Relaxed point defects in Y3ScO6 (Ia-3)

Each is one defect in a periodic cell, named by the atoms that it adds and removes. Nearby atoms may have rearranged, and its site needn't be the most stable one. Unless it was free, the lattice is the bulk crystal's, which may come from another functional.

V in place of one Y atom (O48Sc8VY23, charge -3, atomic moments summing to 2.7 μB), loosely relaxed in r2SCAN:
80
Lattice="0 0 -10.4212 0 10.4212 0 10.4212 0 0" pbc="T T T"
Sc 0.071 0.044 -10.386
Y 7.809 2.247 -10.417
Sc 0 5.262 -10.399
Y 7.806 7.472 -10.399
Y 2.666 8.25 -10.364
Sc 5.237 10.402 -10.389
Y 2.531 2.957 -10.311
O 3.921 1.344 -9.725
O 6.6 3.875 -9.474
O 1.447 6.594 -9.441
O 9.038 9.107 -9.45
O 4.367 8.966 -9.156
O 9.449 1.428 -9.092
O 0.79 3.921 -9.086
O 3.87 4.382 -9.097
O 6.184 6.621 -9.087
O 6.568 0.965 -8.995
O 9.089 6.234 -8.973
O 1.381 9.576 -9.007
Y 5.089 2.577 -8.206
Y 0.066 7.872 -8.172
V 2.707 0.607 -8.061
Y 8.192 0.005 -7.809
Y 2.222 5.12 -7.768
Y 7.429 5.197 -7.833
Y 0.118 2.517 -7.471
Y 5.153 7.857 -7.441
O 6.579 9.424 -6.653
O 4.281 1.222 -6.641
O 6.138 3.76 -6.562
O 9.066 4.251 -6.634
O 3.852 6.124 -6.621
O 1.298 0.756 -6.534
O 0.939 6.604 -6.533
O 9.449 8.979 -6.532
O 9.017 1.32 -6.168
O 6.609 6.517 -6.176
O 1.32 3.868 -6.035
O 3.949 8.919 -5.91
Y 2.652 2.164 -5.362
Sc 5.179 10.359 -5.269
Y 7.811 2.959 -5.242
Sc 5.185 5.183 -5.226
Sc 10.383 5.184 -5.225
Y 2.595 7.415 -5.194
Y 7.814 8.158 -5.213
Sc 0.02 10.409 -5.192
O 6.65 1.329 -4.252
O 3.788 3.837 -4.286
O 8.986 6.537 -4.22
O 1.42 9.056 -4.2
O 0.962 1.421 -3.881
O 9.413 3.785 -3.873
O 4.252 6.565 -3.864
O 6.227 8.973 -3.869
O 3.887 0.955 -3.836
O 6.531 4.24 -3.805
O 1.311 6.156 -3.758
O 9.094 9.419 -3.77
Y 5.199 2.575 -2.986
Y 0.003 7.815 -2.939
Y 2.253 0.017 -2.622
Y 7.469 0.002 -2.617
Y 2.969 5.169 -2.596
Y 8.159 5.215 -2.601
Y 0.005 2.623 -2.251
Y 5.214 7.815 -2.259
O 3.897 9.453 -1.461
O 9.106 0.993 -1.43
O 6.23 1.43 -1.363
O 4.254 3.788 -1.355
O 1.312 4.268 -1.387
O 6.543 6.193 -1.427
O 9.426 6.655 -1.318
O 0.984 9.023 -1.313
O 1.416 1.357 -1.003
O 8.987 3.904 -0.968
O 3.776 6.559 -0.992
O 6.669 9.082 -0.998
Sc 5.184 5.209 -0.016

V in place of one Y atom (O48Sc8VY23, charge -1, atomic moments summing to 2.7 μB), loosely relaxed in r2SCAN:
80
Lattice="0 0 -10.4212 0 10.4212 0 10.4212 0 0" pbc="T T T"
Sc 0.041 0.008 -10.396
Sc 5.177 0.019 -10.386
Y 2.597 2.956 -10.41
Sc 0 5.22 -10.414
Sc 5.196 5.211 -10.415
Y 7.811 7.455 -10.413
Y 2.628 8.247 -10.367
O 3.774 1.321 -9.499
O 6.613 3.879 -9.462
O 1.43 6.564 -9.453
O 9.02 9.097 -9.459
O 9.458 1.421 -9.095
O 0.939 3.81 -9.101
O 6.153 6.641 -9.087
O 4.252 9.088 -9.052
O 6.551 0.968 -9.008
O 3.864 4.238 -9.002
O 9.091 6.191 -8.994
O 1.36 9.52 -9
Y 5.176 2.56 -8.189
Y 0.039 7.859 -8.186
V 2.979 0.067 -7.865
Y 8.186 0 -7.82
Y 2.229 5.208 -7.819
Y 7.434 5.212 -7.818
Y 0.046 2.557 -7.457
Y 5.164 7.873 -7.446
O 1.373 0.887 -6.645
O 4.256 1.345 -6.591
O 6.157 3.782 -6.552
O 9.094 4.228 -6.646
O 3.863 6.178 -6.638
O 6.551 9.456 -6.634
O 0.947 6.613 -6.543
O 9.453 8.998 -6.547
O 9.031 1.324 -6.182
O 1.428 3.852 -6.187
O 6.608 6.543 -6.175
O 3.786 9.084 -6.115
Y 2.631 2.175 -5.273
Sc 5.17 10.391 -5.258
Y 7.814 2.963 -5.229
Sc 5.197 5.21 -5.225
Sc 10.42 5.198 -5.225
Y 2.6 7.459 -5.221
Y 7.813 8.179 -5.212
Sc 0.043 10.408 -5.244
O 6.632 1.335 -4.252
O 3.787 3.863 -4.267
O 9.005 6.532 -4.255
O 1.413 9.078 -4.228
O 0.97 1.411 -3.902
O 9.45 3.788 -3.89
O 4.244 6.62 -3.878
O 6.179 8.989 -3.878
O 3.879 0.956 -3.806
O 6.54 4.251 -3.808
O 1.324 6.161 -3.797
O 9.091 9.445 -3.793
Y 5.207 2.598 -2.987
Y -0.001 7.815 -2.966
Y 2.237 -0.001 -2.609
Y 7.445 0 -2.611
Y 2.971 5.206 -2.608
Y 8.177 5.211 -2.609
Y 10.42 2.602 -2.255
Y 5.206 7.821 -2.232
O 9.089 0.976 -1.427
O 1.325 4.251 -1.416
O 6.538 6.168 -1.413
O 3.879 9.466 -1.414
O 6.176 1.429 -1.336
O 4.243 3.794 -1.334
O 9.448 6.631 -1.33
O 0.971 9.006 -1.32
O 1.412 1.339 -0.986
O 9.006 3.885 -0.968
O 3.787 6.552 -0.951
O 6.628 9.089 -0.961
Y 7.815 2.24 -0.007

V in place of one Y atom (O48Sc8VY23, charge +1, atomic moments summing to 0.9 μB), loosely relaxed in r2SCAN:
80
Lattice="0 0 -10.4212 0 10.4212 0 10.4212 0 0" pbc="T T T"
Y 7.805 2.257 -10.419
Y 2.565 2.961 -10.395
Sc 0.002 5.227 -10.415
Sc 5.204 5.198 -10.413
Y 7.837 7.442 -10.401
Y 2.649 8.222 -10.38
O 9.074 9.106 -9.458
O 6.604 3.872 -9.45
O 1.433 6.571 -9.449
O 3.476 1.231 -9.122
O 9.445 1.42 -9.091
O 0.942 3.816 -9.1
O 6.153 6.643 -9.088
O 4.282 9.1 -9.093
O 6.507 0.962 -9.016
O 3.868 4.205 -8.997
O 9.098 6.193 -8.986
O 1.525 9.526 -8.842
Y 0.047 7.838 -8.166
Y 5.168 2.563 -8.149
V 2.915 0.009 -7.812
Y 2.24 5.206 -7.818
Y 7.437 5.209 -7.819
Y 8.181 10.416 -7.818
Y 0.048 2.579 -7.47
Y 5.172 7.854 -7.489
O 1.521 0.881 -6.784
O 9.096 4.219 -6.651
O 4.261 1.308 -6.554
O 3.869 6.209 -6.643
O 6.506 9.457 -6.622
O 6.152 3.766 -6.549
O 0.944 6.6 -6.538
O 9.446 8.997 -6.542
O 3.488 9.192 -6.51
O 9.075 1.31 -6.18
O 1.43 3.845 -6.186
O 6.603 6.539 -6.183
Y 2.643 2.198 -5.253
Sc 5.255 0.059 -5.211
Y 7.837 2.971 -5.23
Sc 0 5.191 -5.221
Sc 5.202 5.214 -5.224
Y 2.569 7.453 -5.242
Y 7.803 8.157 -5.222
Sc 10.418 10.368 -5.196
O 6.627 1.319 -4.282
O 3.795 3.867 -4.258
O 9.013 6.543 -4.241
O 1.43 9.078 -4.23
O 0.978 1.397 -3.934
O 9.46 3.788 -3.892
O 4.234 6.646 -3.9
O 6.177 9.006 -3.877
O 3.9 0.945 -3.807
O 6.546 4.242 -3.81
O 1.337 6.173 -3.811
O 9.111 9.46 -3.806
Y 5.21 2.616 -2.97
Y 0.015 7.8 -2.947
Y 7.459 0.002 -2.611
Y 2.969 5.209 -2.607
Y 8.182 5.205 -2.608
Y 2.253 10.416 -2.607
Y 0.009 2.613 -2.265
Y 5.207 7.796 -2.245
O 9.112 0.951 -1.407
O 1.336 4.242 -1.406
O 6.547 6.172 -1.406
O 3.904 9.472 -1.409
O 6.178 1.409 -1.339
O 4.231 3.768 -1.316
O 9.457 6.628 -1.324
O 0.978 9.02 -1.277
O 1.431 1.337 -0.986
O 9.013 3.874 -0.972
O 3.796 6.545 -0.955
O 6.635 9.094 -0.942
Sc -0.001 0.049 -0.016
Sc 5.27 10.344 -0.009

V in place of one Y atom (O96Sc16VY47, atomic moments summing to 1.9 μB), relaxed in r2SCAN:
160
Lattice="-10.4212 -10.4212 0 -10.4212 0 -10.4212 0 -10.4212 -10.4212" pbc="T T T"
Sc -20.808 -20.816 -20.82
O -11.779 -11.745 -19.875
O -14.663 -14.218 -19.512
O -16.963 -16.608 -19.425
Y -13.396 -15.639 -18.24
Y -12.64 -10.421 -18.237
Y -15.624 -13.029 -17.868
Y -10.374 -7.843 -17.882
O -16.963 -14.669 -17.051
O -8.97 -9.529 -17.147
O -16.606 -19.511 -17.007
O -14.688 -17.066 -16.961
O -11.374 -11.843 -16.96
O -14.288 -11.382 -17.049
O -19.412 -16.981 -16.604
O -14.214 -14.308 -16.591
O -11.779 -9.098 -16.599
Sc -10.387 -10.448 -15.654
Y -7.792 -8.229 -15.686
Y -13.031 -17.873 -15.632
Sc -20.836 -15.641 -15.638
Sc -15.637 -15.639 -15.632
Y -18.238 -13.4 -15.632
Y -13.02 -12.66 -15.631
Sc -15.625 -10.423 -15.632
O -14.23 -19.519 -14.689
O -17.051 -16.977 -14.683
O -11.837 -14.302 -14.668
O -8.995 -11.754 -14.665
O -14.202 -9.091 -14.675
O -11.383 -17.051 -14.3
O -16.594 -14.217 -14.298
O -14.665 -11.839 -14.295
O -9.453 -9.009 -14.344
O -11.38 -6.626 -14.305
O -14.303 -16.598 -14.214
O -19.512 -14.672 -14.214
O -9.084 -14.666 -14.222
O -11.738 -11.374 -14.226
O -6.542 -9.473 -14.237
Y -15.64 -18.242 -13.405
Y -10.418 -13.028 -13.397
Y -17.867 -15.632 -13.027
Y -12.66 -15.632 -13.026
Y -13.396 -10.419 -13.021
Y -8.182 -10.416 -13.031
Y -2.974 -10.425 -13.033
Y -12.656 -5.21 -13.026
Y -10.417 -18.236 -12.657
Y -5.201 -13.031 -12.652
Y -10.417 -7.817 -12.674
Y -15.64 -13.023 -12.649
O -11.738 -19.89 -11.828
O -9.083 -16.598 -11.83
O -14.303 -14.666 -11.839
O -11.383 -14.212 -11.752
O -9.456 -11.835 -11.754
O -16.963 -11.369 -11.817
O -6.536 -11.38 -11.84
O -11.752 -9.455 -11.843
O -4.244 -9.005 -11.759
O -6.173 -6.625 -11.755
O -9.09 -6.171 -11.839
O -19.873 -11.834 -11.71
O -14.683 -8.998 -11.747
O -11.379 -3.794 -11.747
O -11.836 -16.962 -11.386
O -17.051 -14.287 -11.37
O -6.621 -14.304 -11.382
O -3.781 -11.752 -11.378
O -14.23 -11.745 -11.364
O -9.004 -9.084 -11.395
O -11.831 -6.541 -11.386
Y -7.821 -17.892 -10.398
Sc -10.421 -15.631 -10.423
Y -13.031 -13.391 -10.42
Y -7.812 -12.656 -10.422
Y -18.212 -12.613 -10.367
Sc -15.652 -10.422 -10.383
Sc -10.42 -10.418 -10.424
Sc -5.204 -10.42 -10.422
Y -13.032 -8.178 -10.425
Y -2.599 -8.184 -10.423
Y -7.817 -7.443 -10.423
Sc -15.627 -5.222 -10.419
Sc -10.415 -5.201 -10.416
Sc -5.216 -5.204 -10.422
Y -13.007 -2.968 -10.411
O -9.004 -14.298 -9.463
O -11.837 -11.747 -9.461
O -6.622 -9.088 -9.463
O -14.222 -6.55 -9.456
O -3.793 -6.536 -9.463
O -8.991 -3.861 -9.45
O -17.171 -9.158 -9.311
O -9.462 -17.045 -9.097
O -14.688 -14.199 -9.093
O -6.165 -11.838 -9.091
O -11.389 -9.004 -9.09
O -0.953 -9 -9.093
O -9.46 -6.621 -9.089
O -11.757 -14.663 -9.006
O -16.607 -11.752 -9.046
O -9.086 -11.379 -9.006
O -14.314 -9.453 -9.006
O -3.867 -9.461 -9.003
O -6.541 -6.173 -9.002
O -11.739 -4.236 -8.992
O -8.97 -0.893 -8.906
Y -10.42 -13.025 -8.186
Y -15.665 -7.853 -8.166
Y -5.203 -7.814 -8.186
Y -10.374 -2.579 -8.171
Y -8.182 -15.634 -7.821
V -17.866 -10.421 -7.816
Y -12.666 -10.421 -7.816
Y -7.44 -10.421 -7.816
Y -8.182 -5.209 -7.812
Y -2.975 -5.204 -7.813
Y -5.244 -2.568 -7.466
Y -10.42 -7.818 -7.446
O -14.313 -11.39 -6.625
O -9.087 -9.464 -6.626
O -11.756 -6.18 -6.627
O -1.318 -6.185 -6.641
O -6.543 -4.235 -6.628
O -9.459 -14.223 -6.544
O -11.389 -11.839 -6.542
O -6.165 -9.004 -6.541
O -4.242 -6.626 -6.541
O -9.462 -3.799 -6.536
O -6.749 -1.264 -6.319
O -6.622 -11.755 -6.17
O -11.837 -9.095 -6.17
O -9.004 -6.545 -6.17
O -3.801 -3.872 -6.177
Y -13.032 -12.666 -5.208
Sc -15.653 -10.421 -5.249
Sc -10.42 -10.425 -5.208
Y -7.812 -8.186 -5.209
Y -2.586 -7.453 -5.22
Sc -10.421 -5.212 -5.209
Sc -5.206 -5.2 -5.213
Y -7.821 -2.951 -5.235
O -9.004 -11.759 -4.238
O -6.622 -6.538 -4.25
O -1.41 -3.881 -4.246
O -9.457 -9.009 -3.878
O -6.175 -3.776 -3.887
O -4.262 -1.425 -3.885
O -11.752 -11.387 -3.79
O -6.536 -9.462 -3.793
O -3.867 -6.171 -3.802
Y -10.418 -13.025 -2.959
Y -5.201 -7.812 -2.98
Y -8.182 -10.427 -2.601
Y -7.446 -5.21 -2.605
O -3.867 -4.251 -1.409
O -6.175 -6.645 -1.324
O -8.995 -9.09 -0.967
